Relaxed structures: P3121 GeO2(10-10) on Pnma YScO3(110)

2 cells of GeO2(10-10) on 1 of YScO3(110), with [0001] along [001]; the film is strained by −1.2% and −4.1% in the plane and +2.8% along its normal. The learned potential PET-MAD placed the film on the substrate, for up to three pairs of terminations. DFT then relaxed up to 6 Å on each side of the interface, with the rest of the substrate held and the rest of the film rigid, and the same atoms of each slab alone.

The strained slab of P3121 GeO2(10-10) alone (30 Ge and 60 O atoms), relaxed in r2SCAN+rVV10:
90
Lattice="5.4169 0 0 0 9.7409 0 0 0 35.84" pbc="T T F"
O 0.015 4.92 6.729
O 3.017 6.832 6.975
O 3.632 9.437 6.973
O 1.141 0.172 7.239
Ge 4.64 6.373 7.376
Ge 2.157 8.427 7.507
O 4.823 2.295 7.664
O 0.432 7.529 7.665
Ge 4.935 0.492 7.802
Ge 0.126 3.792 8.084
O 1.713 3.642 8.851
O 4.295 4.951 8.947
O 2.435 8.246 9.224
O 4.648 0.357 9.557
Ge 2.831 4.483 9.942
Ge 3.116 9.506 10.159
O 1.965 1.057 10.444
O 1.86 5.827 10.447
O 3.631 3.698 11.302
O 3.476 8.636 11.619
O 0.874 8.083 11.75
O 0.923 3.231 11.804
Ge 1.371 1.551 11.995
Ge 1.376 6.441 11.999
Ge 4.934 4.001 12.5
Ge 4.934 8.871 12.5
O 5.377 0.795 12.714
O 5.377 5.666 12.714
O 2.7 1.327 13.097
O 2.7 6.197 13.097
O 4.491 3.378 14.059
O 4.491 8.249 14.059
Ge 3.142 2.342 14.439
Ge 3.142 7.213 14.439
O 1.79 3.381 14.818
O 1.79 8.252 14.818
O 3.605 1.339 15.779
O 3.605 6.209 15.779
O 0.905 0.786 16.169
O 0.905 5.657 16.169
Ge 1.358 3.995 16.386
Ge 1.358 8.866 16.386
Ge 4.934 1.565 16.886
Ge 4.934 6.436 16.886
O 5.377 3.231 17.101
O 5.377 8.101 17.101
O 2.7 3.762 17.483
O 2.7 8.633 17.483
O 4.491 0.943 18.446
O 4.491 5.813 18.446
Ge 3.142 4.777 18.825
Ge 3.142 9.648 18.825
O 1.79 0.946 19.204
O 1.79 5.816 19.204
O 3.605 3.774 20.165
O 3.605 8.645 20.165
O 0.905 3.222 20.555
O 0.905 8.092 20.555
Ge 1.358 1.56 20.772
Ge 1.358 6.431 20.772
Ge 4.934 4.001 21.273
Ge 4.934 8.871 21.273
O 5.377 0.795 21.487
O 5.377 5.666 21.487
O 2.7 1.327 21.869
O 2.7 6.197 21.869
O 4.492 3.384 22.835
O 4.492 8.255 22.835
Ge 3.175 2.31 23.219
Ge 3.175 7.181 23.219
O 1.806 3.302 23.677
O 1.806 8.172 23.677
O 3.666 1.217 24.483
O 3.666 6.087 24.483
O 0.973 0.708 25.226
O 0.973 5.578 25.226
Ge 1.356 3.877 25.25
Ge 1.356 8.748 25.25
Ge 4.884 1.46 25.704
Ge 4.884 6.331 25.704
O 5.333 3.131 25.884
O 5.333 8.002 25.884
O 2.7 3.659 26.351
O 2.7 8.53 26.351
O 4.313 0.92 27.258
O 4.313 5.79 27.258
Ge 3.021 4.725 27.713
Ge 3.021 9.595 27.713
O 2.212 4.719 29.112
O 2.212 9.589 29.112

The interface (30 Ge, 108 O, 16 Sc and 16 Y atoms), relaxed in r2SCAN+rVV10:
170
Lattice="5.4169 0 0 0 9.7409 0 0 0 53.76" pbc="T T F"
O 0.704 5.636 6.848
Y 2.659 5.24 7.414
O 3.444 7.277 7.38
O 3.901 3.228 7.559
Sc 5.254 6.801 8.098
Sc 2.573 2.067 8.377
O 1.339 0.5 8.597
O 1.793 3.787 9.068
Y 2.679 8.495 9.079
O 4.268 5.472 9.331
O 1.553 6.61 9.432
Y 5.088 3.46 9.493
O 4.783 8.318 9.594
O 3.813 1.438 9.8
Sc 0.12 0.326 10.356
Sc 2.597 5.182 10.53
O 1.699 8.982 11.091
O 0.749 2.133 11.247
Y 0.076 7.031 11.325
O 3.719 3.709 11.537
O 1.009 5.007 11.767
Y 2.847 1.656 11.908
O 3.377 6.596 11.874
O 4.395 9.485 12.158
Sc 0 3.511 12.766
Sc 2.708 8.382 12.766
O 1.025 7.305 13.346
Y 2.606 5.322 13.628
O 2.006 0.429 13.659
O 4.392 2.051 13.876
O 1.683 3.296 13.97
Y 5.314 0.025 14.217
O 4.715 4.917 14.187
O 3.734 7.782 14.5
Sc 2.708 1.835 15.08
Sc 0 6.705 15.08
O 1.683 5.629 15.66
Y 0.102 3.646 15.942
O 0.702 8.494 15.973
O 3.734 0.374 16.19
O 1.025 1.619 16.284
O 3.41 3.241 16.501
Y 2.811 8.089 16.531
O 4.392 6.106 16.814
Sc 0 0.159 17.394
Sc 2.708 5.029 17.394
O 1.025 3.952 17.974
Y 2.606 1.969 18.256
O 2.006 6.817 18.287
O 4.392 8.439 18.504
O 1.683 9.684 18.598
O 4.715 1.565 18.815
Y 5.314 6.413 18.845
O 3.734 4.43 19.128
Sc 0 3.353 19.708
Sc 2.708 8.223 19.708
O 1.678 2.273 20.317
Y 0.128 0.332 20.636
O 0.691 5.156 20.569
O 3.707 6.743 20.804
O 1.027 8.03 20.91
Y 2.779 4.696 21.11
O 3.414 9.647 21.122
O 4.384 2.857 21.467
Sc 5.397 6.554 21.958
Sc 2.754 1.699 22.117
O 1.162 0.533 22.744
Y 2.55 8.369 22.838
O 1.946 3.479 22.875
O 4.411 5.138 23.212
O 1.632 6.34 23.167
O 4.727 7.986 23.301
Y 5.245 3.113 23.592
O 4.039 1.209 23.67
Sc 2.659 4.948 24.237
Sc 5.29 9.612 24.39
O 1.629 8.53 24.953
Y 5.38 6.611 25.104
O 3.477 3.401 25.39
O 0.96 4.368 25.371
O 3.265 6.326 25.656
O 4.327 8.606 25.807
Ge 2.699 7.948 26.277
Ge 2.079 3.433 26.435
O 1.196 1.929 26.753
O 1.125 6.96 26.952
O 2.689 8.848 27.825
O 2.523 4.182 27.956
O 5.373 4.784 28.126
O 0.109 9.559 28.249
Ge 0.565 1.477 28.349
Ge 0.584 6.387 28.493
O 4.467 2.268 28.728
Ge 4.021 3.946 28.833
Ge 4.077 8.808 28.87
O 4.562 7.151 29.111
O 1.744 1.767 29.604
O 1.866 6.548 29.64
O 3.642 9.467 30.42
O 3.679 4.442 30.469
Ge 2.255 0.673 30.87
Ge 2.328 5.465 30.909
O 0.967 4.44 31.273
O 0.947 9.333 31.273
O 2.759 1.631 32.23
O 2.759 6.502 32.23
O 0.059 2.184 32.62
O 0.059 7.054 32.62
Ge 0.512 3.845 32.837
Ge 0.512 8.716 32.837
Ge 4.088 1.405 33.337
Ge 4.088 6.276 33.337
O 4.53 4.61 33.552
O 4.53 9.481 33.552
O 1.854 4.079 33.934
O 1.854 8.949 33.934
O 3.645 2.027 34.897
O 3.645 6.898 34.897
Ge 2.296 3.063 35.276
Ge 2.296 7.934 35.276
O 0.944 2.024 35.655
O 0.944 6.895 35.655
O 2.759 4.067 36.616
O 2.759 8.937 36.616
O 0.059 4.619 37.006
O 0.059 9.49 37.006
Ge 0.512 1.41 37.223
Ge 0.512 6.28 37.223
Ge 4.088 3.84 37.724
Ge 4.088 8.711 37.724
O 4.53 2.175 37.938
O 4.53 7.045 37.938
O 1.854 1.644 38.32
O 1.854 6.514 38.32
O 3.645 4.463 39.283
O 3.645 9.333 39.283
Ge 2.296 0.628 39.663
Ge 2.296 5.499 39.663
O 0.944 4.46 40.041
O 0.944 9.33 40.041
O 2.759 1.631 41.002
O 2.759 6.502 41.002
O 0.059 2.184 41.392
O 0.059 7.054 41.392
Ge 0.512 3.845 41.61
Ge 0.512 8.716 41.61
Ge 4.069 1.412 42.097
Ge 4.069 6.283 42.097
O 4.514 4.614 42.282
O 4.514 9.485 42.282
O 1.782 4.125 42.806
O 1.782 8.995 42.806
O 3.431 1.962 43.6
O 3.431 6.832 43.6
Ge 2.316 3.164 44.208
Ge 2.316 8.034 44.208
O 0.451 2.598 44.491
O 0.451 7.469 44.491
O 3.424 4.401 44.95
O 3.424 9.271 44.95
Ge 4.809 3.665 45.609
Ge 4.809 8.535 45.609
O 2.454 2.272 45.927
O 2.454 7.143 45.927
Ge 0.89 1.611 46.042
O 0.674 4.792 46.026
Ge 0.89 6.481 46.042
O 0.674 9.662 46.026
O 5.025 2.468 46.905
O 5.025 7.339 46.905

The strained slab of P3121 GeO2(10-10) alone (30 Ge and 60 O atoms), relaxed in r2SCAN+rVV10:
90
Lattice="5.4169 0 0 0 9.7409 0 0 0 35.84" pbc="T T F"
O 3.059 3.232 7.012
Ge 2.298 2.979 8.416
O 1 1.865 8.792
O 3.519 6.229 8.845
O 0.867 6.86 8.829
Ge 5.013 6.112 9.735
Ge 2.301 7.062 9.78
O 2.624 3.677 9.99
O 2.842 8.709 10.048
O 5.335 4.45 10.115
O 0.173 9.393 10.26
Ge 0.67 1.308 10.407
Ge 4.06 3.609 10.983
Ge 4.264 8.67 11.101
O 4.708 2.022 11.217
O 4.662 6.974 11.249
O 1.889 6.373 11.356
O 2.049 1.486 11.454
O 3.651 4.35 12.497
O 3.796 9.26 12.66
Ge 2.334 5.48 12.779
Ge 2.391 0.538 12.862
O 0.958 4.486 13.194
O 1.008 9.276 13.18
O 2.768 1.631 14.143
O 2.768 6.501 14.143
O 0.067 2.184 14.533
O 0.067 7.054 14.533
Ge 0.52 3.845 14.751
Ge 0.52 8.715 14.751
Ge 4.097 1.405 15.251
Ge 4.097 6.275 15.251
O 4.539 4.61 15.465
O 4.539 9.48 15.465
O 1.862 4.078 15.848
O 1.862 8.949 15.848
O 3.654 2.027 16.81
O 3.654 6.897 16.81
Ge 2.305 3.063 17.19
Ge 2.305 7.933 17.19
O 0.953 2.024 17.569
O 0.953 6.894 17.569
O 2.768 4.066 18.53
O 2.768 8.937 18.53
O 0.067 4.619 18.92
O 0.067 9.489 18.92
Ge 0.52 1.41 19.137
Ge 0.52 6.28 19.137
Ge 4.097 3.84 19.637
Ge 4.097 8.71 19.637
O 4.539 2.175 19.851
O 4.539 7.045 19.851
O 1.862 1.643 20.234
O 1.862 6.514 20.234
O 3.654 4.462 21.196
O 3.654 9.333 21.196
Ge 2.305 0.628 21.576
Ge 2.305 5.498 21.576
O 0.953 4.459 21.955
O 0.953 9.329 21.955
O 2.768 1.631 22.916
O 2.768 6.501 22.916
O 0.067 2.184 23.306
O 0.067 7.054 23.306
Ge 0.52 3.845 23.523
Ge 0.52 8.715 23.523
Ge 4.078 1.412 24.011
Ge 4.078 6.282 24.011
O 4.523 4.614 24.195
O 4.523 9.484 24.195
O 1.791 4.124 24.719
O 1.791 8.995 24.719
O 3.44 1.961 25.513
O 3.44 6.832 25.513
Ge 2.325 3.163 26.121
Ge 2.325 8.034 26.121
O 0.459 2.598 26.405
O 0.459 7.469 26.405
O 3.432 4.401 26.863
O 3.432 9.271 26.863
Ge 4.818 3.664 27.522
Ge 4.818 8.535 27.522
O 2.462 2.272 27.841
O 2.462 7.143 27.841
O 0.683 4.791 27.939
O 0.683 9.662 27.939
Ge 0.899 1.61 27.955
Ge 0.899 6.481 27.955
O 5.034 2.468 28.818
O 5.034 7.338 28.818

The interface (30 Ge, 108 O, 16 Sc and 16 Y atoms), relaxed in r2SCAN+rVV10:
170
Lattice="5.4169 0 0 0 9.7409 0 0 0 53.76" pbc="T T F"
Y 5.351 0.507 6.805
O 0.87 8.279 6.892
O 3.27 0.289 6.972
O 4.695 2.626 7.306
Sc 2.883 2.087 7.973
Sc 0.089 6.872 8.002
O 1.099 0.922 8.562
Y 2.494 8.783 8.68
O 2.053 3.748 8.758
O 4.571 5.413 9.086
O 1.664 6.723 9.137
O 4.662 8.279 9.198
Y 5.416 3.352 9.291
O 3.737 1.365 9.629
Sc 2.766 5.18 10.06
Sc 0 0.304 10.277
O 1.646 8.969 10.778
O 0.691 2.084 11.102
Y 0.113 6.918 11.063
O 3.753 3.736 11.28
O 1.099 4.944 11.39
O 3.413 6.603 11.586
Y 2.809 1.744 11.652
O 4.366 9.477 11.923
Sc 0 3.511 12.48
Sc 2.708 8.382 12.48
O 1.025 7.305 13.06
Y 2.606 5.322 13.343
O 2.006 0.429 13.373
O 4.392 2.051 13.59
O 1.683 3.296 13.684
Y 5.314 0.025 13.932
O 4.715 4.917 13.901
O 3.734 7.782 14.214
Sc 2.708 1.835 14.794
Sc 0 6.705 14.794
O 1.683 5.629 15.374
Y 0.102 3.646 15.657
O 0.702 8.494 15.687
O 3.734 0.374 15.904
O 1.025 1.619 15.998
O 3.41 3.241 16.215
Y 2.811 8.089 16.246
O 4.392 6.106 16.528
Sc 0 0.159 17.108
Sc 2.708 5.029 17.108
O 1.025 3.952 17.689
Y 2.606 1.969 17.971
O 2.006 6.817 18.001
O 4.392 8.439 18.218
O 1.683 9.684 18.312
O 4.715 1.565 18.529
Y 5.314 6.413 18.56
O 3.734 4.43 18.842
Sc 0 3.353 19.422
Sc 2.708 8.223 19.422
O 1.69 2.257 20.016
Y 0.095 0.305 20.27
O 0.655 5.125 20.321
O 3.796 6.796 20.463
O 1.043 8.022 20.657
Y 2.779 4.828 20.839
O 3.401 9.629 20.875
O 4.473 2.599 21.126
Sc 2.748 1.683 21.709
Sc 5.373 6.511 21.83
O 1.065 0.585 22.375
Y 2.487 8.315 22.549
O 2.079 3.454 22.604
O 4.284 4.998 22.641
O 1.865 6.251 22.668
O 4.572 8.014 23.037
Y 5.364 3.13 23.114
O 3.769 1.217 23.582
Sc 5.274 9.641 23.831
Sc 2.66 4.862 23.941
O 0.827 4.72 24.739
O 1.429 8.522 24.765
O 1.022 2.095 25.09
O 4.018 3.549 25.184
Y 3.11 1.548 25.663
O 4.585 9.538 25.86
Ge 0.339 3.534 25.967
Ge 0.6 8.649 26.307
O 1.661 4.203 27.083
O 1.834 9.665 27.072
O 5.054 2.445 27.316
O 0.126 7.376 27.456
O 2.77 6.793 28.078
O 2.696 1.951 28.427
Ge 2.268 5.123 28.386
Ge 2.391 0.253 28.679
Ge 4.262 7.52 28.66
Ge 4.208 2.803 28.782
O 3.823 4.485 28.924
O 3.904 9.21 28.974
O 1.16 4.936 29.723
O 1.161 9.706 29.851
O 4.755 2.213 30.321
O 4.689 6.984 30.258
Ge 0.603 1.202 30.943
Ge 0.593 6.059 30.911
O 1.926 2.265 31.341
O 1.879 7.159 31.341
O 0.052 0.271 32.289
O 0.052 5.141 32.289
O 2.752 4.588 32.679
O 2.752 9.459 32.679
Ge 2.299 2.927 32.897
Ge 2.299 7.798 32.897
Ge 4.14 0.497 33.397
Ge 4.14 5.367 33.397
O 3.698 2.162 33.611
O 3.698 7.033 33.611
O 0.957 2.694 33.994
O 0.957 7.564 33.994
O 4.583 4.745 34.956
O 4.583 9.616 34.956
Ge 0.515 3.709 35.336
Ge 0.515 8.58 35.336
O 1.867 4.748 35.715
O 1.867 9.619 35.715
O 0.052 2.706 36.676
O 0.052 7.576 36.676
O 2.752 2.153 37.066
O 2.752 7.024 37.066
Ge 2.299 0.492 37.283
Ge 2.299 5.362 37.283
Ge 4.14 2.932 37.783
Ge 4.14 7.803 37.783
O 3.698 4.598 37.998
O 3.698 9.468 37.998
O 0.957 0.259 38.38
O 0.957 5.129 38.38
O 4.583 2.31 39.343
O 4.583 7.18 39.343
Ge 0.515 1.274 39.722
Ge 0.515 6.144 39.722
O 1.867 2.313 40.101
O 1.867 7.184 40.101
O 0.052 0.271 41.062
O 0.052 5.141 41.062
O 2.752 4.588 41.452
O 2.752 9.459 41.452
Ge 2.299 2.927 41.669
Ge 2.299 7.798 41.669
Ge 4.159 0.49 42.157
Ge 4.159 5.36 42.157
O 3.714 2.158 42.342
O 3.714 7.029 42.342
O 1.029 2.648 42.866
O 1.029 7.519 42.866
O 4.797 4.811 43.659
O 4.797 9.681 43.659
Ge 0.495 3.609 44.267
Ge 0.495 8.479 44.267
O 2.36 4.174 44.551
O 2.36 9.044 44.551
O 4.804 2.372 45.009
O 4.804 7.242 45.009
Ge 3.419 3.108 45.668
Ge 3.419 7.978 45.668
O 0.357 4.5 45.987
O 0.357 9.37 45.987
Ge 1.921 0.292 46.102
O 2.137 1.981 46.085
Ge 1.921 5.162 46.102
O 2.137 6.851 46.085
O 3.203 4.304 46.965
O 3.203 9.175 46.965
